Relaxed structures: amorphous SiO2/HfO2 with an oxide layer of 75% B and 25% Ta

Each slab has the added oxide between SiO2 below and HfO2 above. Learned potentials melted, quenched and relaxed it. DFT then relaxed only its middle, for up to 12 steps.

A slab (B6Hf24O110Si24Ta2), relaxed in r2SCAN:
166
Lattice="10.5 0 0 0 10.5 0 0 0 29" pbc="T T F"
O 4.05 3.231 5.239
O 6.595 4.036 5.312
O 1.349 4.02 5.492
O 7.47 6.649 5.503
O 6.12 1.372 5.649
O 3.249 5.728 5.722
O 5.039 7.69 5.657
Si 5.555 2.891 5.824
O 9.084 4.483 5.911
O 6.96 9.418 5.859
Si 2.902 4.169 5.972
Si 7.578 5.099 6.076
Si 6.583 7.89 6.139
O 8.576 0.774 6.331
Si 0.034 3.964 6.476
Si 3.808 7.034 6.486
Si 7.029 0.372 6.585
O 2.605 8.134 6.596
O 0.534 10.145 6.828
O 0.008 2.388 6.864
Si 9.966 0.881 7.141
O 5.448 2.96 7.43
Si 1.488 8.949 7.482
O 2.979 3.756 7.563
O 6.995 5.216 7.612
O 0.316 5.029 7.668
O 6.71 7.757 7.763
O 4.504 6.445 7.86
O 0.514 7.755 8.038
O 6.599 0.377 8.209
Si 6.077 6.374 8.33
Si 4.164 3.02 8.387
O 2.411 9.719 8.568
O 9.461 0.794 8.67
Si 0.559 6.25 8.679
O 3.743 1.508 8.796
O 1.964 6.337 9.545
Si 2.978 0.308 9.559
O 4.612 3.949 9.627
Si 5.952 0.448 9.754
O 9.893 6.012 9.793
O 6.116 6.295 9.914
Si 10.321 0.466 10.091
O 1.494 0.724 10.217
O 6.097 2.003 10.213
O 4.446 10.277 10.163
O 7.675 7.951 10.535
O 9.975 9.41 10.538
Si 5.402 3.275 10.877
B 6.725 7.041 10.87
O 6.886 10.309 10.917
O 9.671 1.568 11.067
Si 2.26 6.454 11.151
Si 9.966 5.701 11.399
Si 8.946 8.473 11.428
O 3.442 5.443 11.566
O 6.479 4.182 11.715
O 2.554 7.981 11.71
O 9.311 4.257 11.753
O 4.23 2.932 11.945
O 1.001 5.738 11.879
O 9.404 7.068 12.089
O 6.335 6.784 12.158
Si 7.196 10.374 12.506
Ta 9.151 2.491 12.656
Si 3.592 4.256 12.669
O 8.526 9.446 12.675
Si 6.18 5.324 12.863
O 7.586 1.415 12.96
Si 2.615 8.686 13.23
O 2.286 3.749 13.406
O 6.025 9.696 13.377
O 0.088 1.379 13.465
O 4.776 4.911 13.585
O 1.075 8.557 13.74
O 2.81 10.297 13.764
O 3.971 8.009 13.857
O 7.19 5.397 14.124
O 9.528 3.448 14.238
Si 5.342 8.672 14.458
Hf 0.95 3.121 14.648
Hf 0.655 10.268 14.681
O 6.332 7.487 14.954
B 6.781 6.207 15.154
Hf 3.455 0.388 15.743
O 1.587 1.513 15.657
O 4.976 9.629 15.711
O 1.166 4.646 15.859
O 4.3 2.203 15.983
O 9.719 10.219 16.05
O 1.97 9.505 16.154
O 6.813 5.683 16.413
B 4.341 2.96 17.079
B 1.066 4.658 17.179
B 9.661 0.193 17.327
O 5.509 3.355 17.718
O 0.394 3.62 17.848
O 8.393 0.432 17.871
O 3.22 3.313 17.859
O 1.67 5.623 17.934
O 0.34 0.408 18.035
O 3.13 0.473 17.993
O 8.442 7.154 18.02
O 3.374 7.705 18.028
Hf 2.027 9.104 18.129
O 8.059 3.959 18.157
O 6.043 7.495 18.247
O 5.922 0.404 18.253
Ta 7.127 5.758 18.259
Hf 1.541 1.99 18.517
Hf 7.075 2.098 18.513
Hf 7.044 9.214 18.549
O 0.505 8.193 18.869
B 1.611 5.637 19.294
O 5.488 5.462 19.439
Hf 4.348 3.748 19.627
Hf 4.461 7.445 19.582
Hf 4.402 0.393 19.7
Hf 9.588 3.786 19.692
Hf 9.538 7.332 19.721
O 0.372 5.578 19.895
O 5.559 2.202 19.958
O 0.415 2.393 20.013
O 2.812 5.609 20.013
O 5.547 9.173 19.963
O 2.999 2.1 20.085
O 8.182 2.319 20.103
O 8.221 5.64 20.067
O 8.25 8.928 20.056
O 2.988 9.274 20.059
O 4.134 0.404 21.78
O 9.383 0.405 21.773
O 4.132 3.9 21.781
O 9.381 3.902 21.776
O 4.129 7.398 21.774
O 9.379 7.4 21.769
O 1.604 0.403 21.974
O 6.851 0.399 21.971
O 1.602 3.901 21.975
O 6.851 3.899 21.973
O 1.598 7.401 21.964
O 6.849 7.4 21.963
Hf 2.718 2.153 22.265
Hf 7.967 2.15 22.258
Hf 2.715 5.653 22.259
Hf 7.965 5.651 22.252
Hf 7.965 9.15 22.25
Hf 2.715 9.15 22.256
Hf 0.129 0.4 23.361
Hf 5.38 0.398 23.365
Hf 0.127 3.901 23.364
Hf 5.379 3.899 23.366
Hf 0.126 7.4 23.356
Hf 5.378 7.398 23.359
O 4.081 2.153 23.744
O 9.33 2.153 23.736
O 4.08 5.653 23.736
O 9.328 5.656 23.732
O 4.081 9.149 23.731
O 9.331 9.152 23.726
O 6.524 2.147 23.785
O 1.272 2.151 23.788
O 1.271 5.653 23.782
O 6.523 5.651 23.78
O 1.273 9.148 23.781
O 6.525 9.146 23.781

A slab (B6Hf24O110Si24Ta2), relaxed in r2SCAN:
166
Lattice="10.5 0 0 0 10.5 0 0 0 29" pbc="T T F"
O 5.556 5.339 5.361
O 2.915 6.08 5.388
O 3.831 10.454 5.4
O 4.749 7.971 5.481
O 6.627 9.704 5.504
O 1.243 9.675 5.635
O 7.293 3.114 5.913
Si 4.431 6.442 5.866
O 9.223 9.119 5.903
Si 5.069 9.499 5.94
O 1.045 4.351 6.022
O 0.517 7.113 6.02
Si 2.395 0.167 6.198
O 1.891 1.73 6.253
O 9.864 2.401 6.324
Si 1.555 5.878 6.277
Si 6.113 4.17 6.359
Si 0.204 8.68 6.412
Si 7.862 9.688 6.581
Si 0.844 2.901 6.758
O 4.822 3.277 6.832
Si 8.362 2.306 6.89
O 8.015 0.734 7.069
O 4.457 6.346 7.48
O 5.171 9.845 7.539
O 6.718 4.893 7.698
O 2.683 10.059 7.685
O 7.599 8.615 7.796
O 1.917 5.953 7.858
O 0.293 8.938 8.018
Si 4.509 2.993 8.411
O 8.348 3.036 8.361
O 0.941 3.118 8.371
Si 3.371 5.82 8.543
Si 4.021 10.445 8.521
O 3.85 1.557 8.61
Si 7.117 3.914 8.942
O 3.652 4.265 8.961
O 5.911 2.885 9.215
Si 7.524 8.731 9.412
Si 0.052 8.691 9.609
O 3.355 6.613 9.95
O 0.384 7.138 9.923
O 6.93 7.328 9.925
O 4.088 9.689 9.933
Si 0.834 3.253 9.979
O 9.003 8.931 9.961
O 0.223 4.747 10.139
O 6.652 9.943 10.057
O 7.418 4.782 10.265
O 0.021 1.952 10.526
O 0.778 9.855 10.513
B 0.3 6.008 10.702
O 2.211 3.127 10.851
Si 5.304 10.075 10.944
Si 6.89 6.143 10.991
O 4.906 1.081 11.34
Si 0.265 0.611 11.426
O 5.377 6.041 11.524
Si 3.811 6.406 11.487
B 5.514 2.253 11.633
O 4.802 3.407 11.573
O 6.813 2.192 12.02
Si 3.252 3.586 11.989
O 0.291 6.104 12.042
O 9.348 0.262 12.151
O 3.01 5.189 12.239
O 7.805 6.434 12.302
O 5.391 9.188 12.273
O 3.539 7.717 12.373
O 1.284 0.898 12.684
B 7.603 2.967 12.818
B 4.558 8.403 13.023
O 8.798 2.399 13.123
B 8.84 1.003 13.162
O 7.176 4.156 13.313
O 3.162 2.752 13.366
Si 7.671 5.641 13.709
Hf 0.569 5.723 13.923
O 0.754 3.603 14.118
O 8.447 0.409 14.338
Ta 1.832 1.766 14.298
O 4.762 8.249 14.332
O 9.095 5.568 14.552
O 0.703 7.547 14.617
O 6.754 6.365 14.831
O 2.726 0.449 15.342
O 0.149 1.424 15.268
Si 9.142 0.971 15.696
O 4.169 5.173 15.704
Hf 4.697 7.063 15.887
O 8.581 2.524 16.01
O 1.217 5.402 15.953
O 2.302 2.963 16.073
Hf 0.148 3.599 16.154
Hf 0.965 7.426 16.545
O 2.983 7.915 16.505
O 7.066 4.225 16.604
Hf 7.915 6.046 16.575
O 9.022 10.469 16.892
B 7.712 3.099 16.952
Ta 3.544 3.972 17.033
Hf 2.878 9.996 17.121
O 9.512 4.872 17.249
O 6.135 6.918 17.274
O 9.41 7.425 17.261
O 4.837 2.757 17.506
O 0.971 9.261 17.519
O 0.2 2.433 17.693
O 4.818 9.532 17.692
O 7.547 2.467 18.16
O 3.889 5.671 18.32
O 1.223 6.417 18.432
O 2.582 0.817 18.542
Hf 9.487 9.459 18.564
O 2.485 3.637 18.728
O 7.726 5.795 18.819
O 7.425 9.376 18.78
Hf 9.703 5.963 19.017
Si 5.827 9.461 18.992
Hf 5.824 6.108 19.146
Hf 1.174 1.96 19.22
Hf 5.93 2.374 19.174
Hf 2.247 5.381 19.609
O 5.436 0.479 19.69
O 10.278 0.523 19.691
O 5.301 7.979 19.721
O 5.357 4.189 19.813
O 0.236 4.376 19.826
O 9.934 7.799 19.795
O 1.226 2.443 21.406
O 6.476 2.443 21.404
O 1.227 5.943 21.408
O 6.477 5.944 21.405
O 1.23 9.438 21.41
O 6.478 9.441 21.406
O 9.199 2.442 21.598
O 3.949 2.451 21.599
O 9.2 5.946 21.602
O 3.948 5.953 21.601
O 3.949 9.448 21.601
O 9.201 9.442 21.601
Hf 5.064 0.699 21.887
Hf 10.315 0.693 21.888
Hf 5.064 4.202 21.887
Hf 10.314 4.194 21.888
Hf 5.067 7.7 21.89
Hf 10.318 7.694 21.893
Hf 2.479 2.449 22.989
Hf 7.727 2.442 22.988
Hf 2.479 5.95 22.993
Hf 7.729 5.943 22.991
Hf 2.482 9.447 22.994
Hf 7.73 9.442 22.991
O 1.183 0.699 23.363
O 3.625 0.701 23.412
O 6.432 0.697 23.362
O 8.874 0.693 23.412
O 1.183 4.199 23.363
O 3.625 4.201 23.414
O 6.433 4.197 23.362
O 8.874 4.191 23.411
O 1.188 7.694 23.369
O 3.631 7.701 23.42
O 6.437 7.695 23.364
O 8.879 7.695 23.418

A slab (B6Hf24O110Si24Ta2), relaxed in r2SCAN:
166
Lattice="10.5 0 0 0 10.5 0 0 0 29" pbc="T T F"
O 7.792 6.409 5.326
O 9.318 0.576 5.439
O 5.131 6.697 5.434
O 4.4 3.028 5.516
O 6.5 4.325 5.479
O 0.735 9.336 5.463
O 9.634 3.344 5.609
O 1.735 3.892 5.701
O 2.828 7.731 5.723
O 7.236 1.981 5.764
O 10.344 5.91 5.817
Si 6.416 5.857 5.9
Si 8.843 1.992 6.099
Si 5.953 2.95 6.081
O 9.013 8.357 6.079
Si 0.259 4.372 6.22
Si 9.833 9.723 6.176
Si 9.035 6.769 6.281
Si 2.049 9.017 6.321
Si 3.193 3.701 6.429
O 2.794 10.474 6.428
Si 3.943 6.858 6.536
O 3.531 5.275 6.91
O 6.294 5.914 7.53
O 3.059 2.506 7.551
O 9.304 1.963 7.668
O 5.747 2.725 7.67
Si 2.815 0.906 7.781
O 0.318 4.396 7.847
O 4.352 7.884 7.773
O 1.593 8.544 7.803
O 9.842 10.011 7.776
O 8.743 6.346 7.854
Si 10.226 0.905 8.502
O 1.346 0.961 8.472
Si 7.461 5.685 8.632
O 3.918 0.04 8.666
O 7.516 4.09 8.949
Si 4.176 8.934 9.025
Si 6.401 2.946 9.113
Si 1.456 7.914 9.315
Si 0.763 4.736 9.364
O 1.188 6.307 9.36
O 5.603 8.87 9.765
O 6.95 1.586 9.868
O 7.07 6.552 9.915
O 2.918 8.351 9.917
O 9.865 1.355 10.024
O 2.009 3.93 10.086
O 0.198 8.525 10.138
O 9.989 4.163 10.226
O 5.777 3.501 10.542
Si 6.687 7.99 10.582
O 8.075 8.846 10.668
Si 9.803 2.698 10.957
Si 6.813 2.406 11.318
Si 9.53 8.458 11.27
Si 2.051 3.425 11.647
O 8.361 2.728 11.731
O 0.623 2.593 11.945
O 3.38 2.525 11.985
O 9.364 7.01 11.986
O 6.018 7.643 11.998
O 9.921 9.519 12.446
O 5.926 2.019 12.598
O 2.031 4.557 12.771
Si 4.602 2.917 13
O 4.907 4.49 13.133
O 1.41 8.406 13.097
O 7.425 5.745 13.395
Si 8.957 6.249 13.365
Hf 5.574 6.348 13.375
B 0.375 9.281 13.381
O 3.746 7.986 13.602
O 10.009 5.12 13.681
B 2.421 8.053 13.94
Hf 0.971 3.941 14.382
O 4.302 2.362 14.559
O 9.001 7.379 14.624
O 0.374 9.927 14.576
O 1.94 2.146 14.681
B 3.106 1.514 14.825
O 3.356 0.216 15.139
O 5.667 7.232 15.188
O 2.219 7.923 15.317
O 7.061 1.761 15.391
Hf 4.341 8.995 15.385
O 6.057 9.852 15.378
O 8.645 10.006 15.392
B 9.937 10.465 15.385
O 9.907 3.145 15.573
O 2.042 4.967 15.652
Si 7.266 0.257 15.918
O 5.326 4.877 16.212
O 10.324 0.873 16.323
Hf 5.722 2.923 16.279
B 10.273 2.209 16.456
O 10.094 5.707 16.495
Ta 8.864 7.276 16.48
Hf 1.466 6.546 16.577
O 7.709 5.731 16.911
Ta 5.843 6.477 17.022
O 4.397 8.058 17.215
O 10.377 8.031 17.345
O 7.302 0.309 17.539
O 4.526 2.107 17.506
O 7.344 8.056 17.484
O 10.488 2.728 17.742
O 7.318 3.257 17.677
Hf 9.085 4.308 17.82
O 2.043 6.638 18.431
O 5.034 6.125 18.667
O 3.356 10.171 18.888
O 0.934 10.441 18.855
O 9.668 5.766 19.04
Hf 3.946 7.72 19.205
Hf 7.329 9.55 19.154
B 2.078 9.839 19.159
Hf 4.049 1.649 19.398
Hf 7.231 2.074 19.381
Hf 0.123 7.386 19.41
Hf 0.13 1.634 19.491
O 5.904 0.544 19.619
O 8.745 0.629 19.594
O 2.089 2.388 19.729
O 9.041 3.22 19.762
O 5.63 8.514 19.85
O 9.039 8.497 19.842
O 5.497 3.064 19.913
O 1.985 8.601 19.873
O 0.305 1.955 21.527
O 3.803 1.956 21.527
O 7.304 1.956 21.528
O 0.305 7.206 21.519
O 3.806 7.207 21.519
O 7.307 7.207 21.52
O 0.306 4.482 21.717
O 3.802 4.482 21.714
O 7.304 4.483 21.716
O 0.305 9.733 21.716
O 3.81 9.735 21.715
O 7.308 9.736 21.713
Hf 2.054 3.364 22.009
Hf 5.553 3.367 22.006
Hf 9.054 3.367 22.008
Hf 2.058 8.619 21.999
Hf 5.558 8.619 22
Hf 9.056 8.618 22.002
Hf 0.306 0.702 23.11
Hf 3.808 0.702 23.109
Hf 7.307 0.703 23.11
Hf 0.306 5.954 23.104
Hf 3.804 5.955 23.102
Hf 7.305 5.955 23.104
O 2.053 1.995 23.485
O 5.551 1.999 23.482
O 9.057 1.997 23.482
O 2.056 4.805 23.534
O 5.553 4.809 23.528
O 9.054 4.807 23.531
O 2.054 7.247 23.472
O 9.058 7.248 23.476
O 5.555 7.25 23.474
O 2.058 10.053 23.529
O 5.56 10.056 23.531
O 9.054 10.054 23.534

A slab (B6Hf24O110Si24Ta2), relaxed in r2SCAN:
166
Lattice="10.5 0 0 0 10.5 0 0 0 29" pbc="T T F"
O 3.676 7.601 5.253
O 3.082 10.198 5.386
O 2.122 2.226 5.549
O 2.661 4.949 5.543
O 5.307 5.463 5.468
O 0.123 4.007 5.744
Si 3.829 6.07 5.849
O 5.762 9.239 5.759
Si 4.127 9.036 5.931
O 0.396 0.261 5.977
O 7.866 4.524 6.001
O 7.292 7.121 5.993
Si 1.979 0.696 6.125
O 8.884 2.026 6.102
Si 1.704 3.715 6.106
O 8.358 9.813 6.056
Si 6.698 5.622 6.348
Si 9.169 3.607 6.426
Si 7.172 8.71 6.425
Si 9.377 0.523 6.554
O 3.804 6.419 7.432
O 4.008 9.13 7.548
O 2.336 0.606 7.72
O 1.901 3.538 7.708
O 6.119 5.39 7.9
O 9.402 3.874 8.011
O 7.287 8.563 8.059
O 9.405 0.626 8.181
O 8.967 6.445 8.295
Si 3.455 10.267 8.543
Si 4.685 5.792 8.623
Si 9.754 5.168 8.916
O 0.86 5.498 8.969
Si 8.414 7.812 8.97
O 4.608 0.813 9.066
Si 2.036 4.304 9.091
O 9.736 8.759 9.215
O 3.602 4.753 9.292
Si 9.723 10.376 9.582
O 5.012 6.954 9.678
O 2.924 9.547 9.907
O 1.716 3.093 10.124
O 0.39 0.796 10.264
O 7.548 7.285 10.293
O 6.836 1.509 10.369
Si 5.249 1.357 10.461
O 9.302 5.067 10.493
O 8.622 10.287 10.741
Si 6.105 6.779 10.859
Si 1.323 1.838 11.093
O 4.748 2.776 11.057
O 5.856 5.199 11.319
O 4.847 0.139 11.449
Si 3.344 10.057 11.405
Si 7.822 0.927 11.525
O 2.433 0.846 11.713
O 8.877 2.132 11.906
Si 4.782 4.12 11.959
Si 9.7 5.418 12.034
O 3.211 4.53 12.057
O 5.66 7.681 12.102
O 0.822 5.386 12.156
O 1.058 2.738 12.451
O 3.334 8.903 12.526
B 8.426 3.105 12.745
Si 1.768 4.184 12.685
O 9.164 6.793 12.71
O 7.065 0.353 12.79
O 9.091 4.263 12.983
Si 4.549 8.055 13.206
O 7.203 2.916 13.296
O 5.165 3.962 13.547
O 3.825 6.784 13.947
Si 9.562 7.758 13.981
O 8.798 9.136 13.953
B 6.341 3.585 14.11
O 0.655 7.589 14.181
O 1.857 4.338 14.322
O 5.4 8.648 14.463
Hf 7.229 10.328 14.657
Hf 2.053 6.466 15.023
O 6.71 3.779 15.412
O 5.54 0.651 15.504
O 8.439 1.122 15.506
O 9.003 7.185 15.512
O 2.25 1.194 15.573
O 10.317 2.576 15.806
Ta 1.714 2.903 15.807
O 6.519 6.096 15.855
Hf 4.906 7.211 15.947
O 2.839 8.176 15.934
O 3.639 3.157 16.099
B 7.119 4.904 16.058
B 9.15 1.974 16.298
O 0.655 5.665 16.273
O 7.348 8.898 16.3
O 3.564 5.758 16.387
B 8.274 7.927 16.436
Hf 4.134 1.123 16.664
O 8.241 4.821 16.882
B 2.398 8.746 17.086
Ta 9.652 5.954 17.314
O 2.781 9.997 17.49
O 8.797 2.264 17.584
O 1.767 3.301 17.742
O 8.599 7.569 17.724
O 5.088 7.927 17.79
Hf 3.859 4.349 17.943
O 4.812 2.519 18.032
O 1.518 8.106 17.956
O 5.319 0.14 18.413
Hf 6.766 9.295 18.363
O 5.442 5.329 18.608
O 8.18 10.426 18.93
O 10.405 5.754 18.974
O 0.373 0.825 19.089
O 3.017 5.882 19.151
Hf 8.687 1.738 19.445
Hf 1.656 9.839 19.359
Hf 1.522 2.431 19.547
Hf 4.851 6.945 19.562
O 2.939 0.873 19.771
Hf 4.928 1.608 19.771
Hf 1.406 6.847 19.776
O 6.818 2.367 20.024
O 3.403 3.309 19.994
O 6.492 8.193 19.973
O 10.225 3.105 20.069
O 3.14 8.3 20.055
O 0.228 8.508 20.053
O 5.029 10.074 21.646
O 8.519 10.073 21.648
O 1.53 4.822 21.656
O 5.033 4.825 21.658
O 8.522 4.824 21.66
O 1.528 10.071 21.651
O 1.533 2.294 21.845
O 5.03 2.296 21.85
O 8.528 2.297 21.848
O 1.532 7.543 21.847
O 8.53 7.543 21.847
O 5.034 7.543 21.851
Hf 3.281 3.41 22.138
Hf 6.779 3.413 22.141
Hf 10.281 3.41 22.137
Hf 3.284 8.657 22.131
Hf 6.781 8.659 22.131
Hf 10.28 8.658 22.133
Hf 1.531 0.821 23.235
Hf 5.029 0.819 23.234
Hf 8.527 0.822 23.234
Hf 1.532 6.073 23.239
Hf 5.033 6.072 23.244
Hf 8.53 6.074 23.243
O 3.281 4.776 23.613
O 6.778 4.776 23.622
O 10.282 4.776 23.611
O 3.283 10.023 23.604
O 6.776 10.026 23.606
O 10.273 10.026 23.604
O 3.278 1.966 23.664
O 6.779 1.968 23.664
O 10.282 1.966 23.657
O 3.282 7.218 23.662
O 6.784 7.221 23.666
O 10.281 7.219 23.662

A slab (B6Hf24O110Si24Ta2), relaxed in r2SCAN:
166
Lattice="10.5 0 0 0 10.5 0 0 0 29" pbc="T T F"
O 2.317 4.683 5.241
O 4.77 3.497 5.434
O 10.159 4.002 5.403
O 4.715 6.122 5.511
O 7.372 3.883 5.793
Si 3.841 4.795 5.833
O 1.594 2.268 6.014
Si 1.159 3.825 6.029
O 6.919 7.622 6.045
O 6.469 1.469 6.266
Si 6.066 3.047 6.317
O 2.811 0.039 6.387
Si 8.874 3.632 6.355
O 8.157 9.908 6.387
Si 5.41 7.195 6.521
O 8.982 2.022 6.648
O 4.389 8.449 6.589
O 9.612 7.793 6.801
Si 7.846 0.887 6.944
Si 8.081 8.376 6.929
Si 2.26 1.358 7.163
Si 3.17 9.232 7.28
O 3.602 4.779 7.432
O 1.856 8.238 7.447
O 1.033 4.197 7.616
O 8.996 4.578 7.677
O 5.712 3.369 7.889
Si 0.318 7.854 7.922
O 3.384 2.216 7.975
O 5.585 6.609 8.036
O 1.217 0.791 8.266
Si 4.162 3.597 8.374
O 7.768 0.681 8.529
Si 10.361 4.846 8.53
O 7.567 8.204 8.488
O 0.245 6.421 8.696
O 3.718 9.927 8.656
O 10.392 9.069 8.898
Si 6.439 7.332 9.18
Si 0.5 10.449 9.572
O 4.126 3.914 9.94
O 5.55 8.419 9.917
O 10.104 4.338 9.98
Si 4.124 9.124 10.011
Si 8.115 0.96 10.086
O 9.656 0.567 10.163
O 6.933 6.217 10.215
O 3.003 7.971 10.234
O 8.242 2.514 10.597
O 5.447 1.915 10.903
O 2.149 5.479 10.954
O 7.14 0.131 11.112
Si 9.541 3.335 11.1
O 1.278 10.328 11.072
O 4.385 10.113 11.239
Si 4.852 3.333 11.292
Si 3.057 6.757 11.309
O 0.463 2.604 11.432
Si 6.145 5.878 11.579
O 4.609 6.38 11.552
Si 5.652 0.524 11.694
O 6.048 4.282 11.798
Hf 1.885 3.841 11.99
O 9.158 4.338 12.318
O 3.67 3.186 12.374
O 7.022 6.55 12.741
O 2.477 7.307 12.689
Si 1.169 10.467 12.749
O 2.652 0.415 13.288
O 5.446 0.629 13.297
O 0.783 9.041 13.446
O 0.104 1.009 13.471
O 10.419 6.598 13.53
O 1.174 4.287 13.736
Si 1.248 7.514 13.692
Ta 9.877 4.814 14.018
B 6.878 6.188 14.045
O 4.696 8.739 14.439
O 9.511 2.898 14.545
Ta 4.059 10.455 14.525
B 10.16 1.681 14.594
O 7.829 5.3 14.561
O 5.843 6.6 14.779
O 1.939 6.991 15.078
B 5.362 7.804 15.356
O 2.509 9.817 15.679
O 10.365 1.169 15.87
O 3.491 4.901 15.913
O 4.711 0.978 16.018
O 5.74 4.123 15.982
O 9.935 5.241 16
Si 2.978 6.421 16.137
O 6.314 8.443 16.19
Hf 7.674 4.451 16.438
O 4.258 7.382 16.402
B 4.512 4.197 16.518
B 1.593 9.706 16.627
O 0.701 8.667 16.821
O 9.37 3.435 17.563
O 7.492 6.011 17.58
O 2.114 6.308 17.558
O 1.603 0.16 17.695
Hf 5.493 1.57 17.733
Hf 0.181 1.733 17.704
O 7.021 2.877 17.736
O 4.239 3.474 17.713
O 1.435 3.333 17.828
Hf 0.282 5.123 17.781
B 10.222 8.433 17.764
Hf 5.68 8.188 17.993
O 6.44 10.29 18.103
O 10.007 7.137 18.24
O 9.44 9.434 18.249
O 3.959 8.995 18.615
O 4.819 6.582 18.97
O 4.076 1.378 19.155
O 9.362 1.404 19.179
Hf 2.865 3.159 19.262
Hf 8.008 10.313 19.341
Hf 8.221 3.187 19.367
Hf 8.269 6.448 19.373
Hf 2.986 6.897 19.355
Hf 2.714 10.293 19.383
O 9.641 4.938 19.476
O 7.179 8.316 19.666
O 1.629 1.599 19.828
O 2.093 5.021 19.805
O 6.951 1.557 19.921
O 7.097 4.884 19.925
O 1.765 8.518 19.892
O 2.961 3.232 21.499
O 8.211 3.229 21.502
O 2.956 6.739 21.497
O 8.208 6.728 21.501
O 2.962 10.231 21.494
O 8.214 10.224 21.502
O 0.435 3.232 21.69
O 5.688 3.231 21.696
O 0.432 6.733 21.69
O 5.683 6.731 21.693
O 0.437 10.231 21.689
O 5.688 10.23 21.695
Hf 1.553 1.482 21.98
Hf 6.803 1.48 21.988
Hf 1.549 4.984 21.981
Hf 6.8 4.982 21.986
Hf 1.552 8.482 21.978
Hf 6.801 8.48 21.986
Hf 4.216 3.23 23.083
Hf 9.468 3.229 23.083
Hf 4.213 6.732 23.081
Hf 9.466 6.73 23.082
Hf 4.216 10.229 23.08
Hf 9.471 10.228 23.082
O 0.117 1.479 23.503
O 2.924 1.483 23.451
O 5.364 1.48 23.509
O 8.177 1.482 23.457
O 0.114 4.981 23.506
O 2.921 4.986 23.452
O 5.361 4.981 23.509
O 8.174 4.982 23.456
O 0.116 8.481 23.505
O 2.923 8.487 23.452
O 5.364 8.478 23.508
O 8.174 8.479 23.459
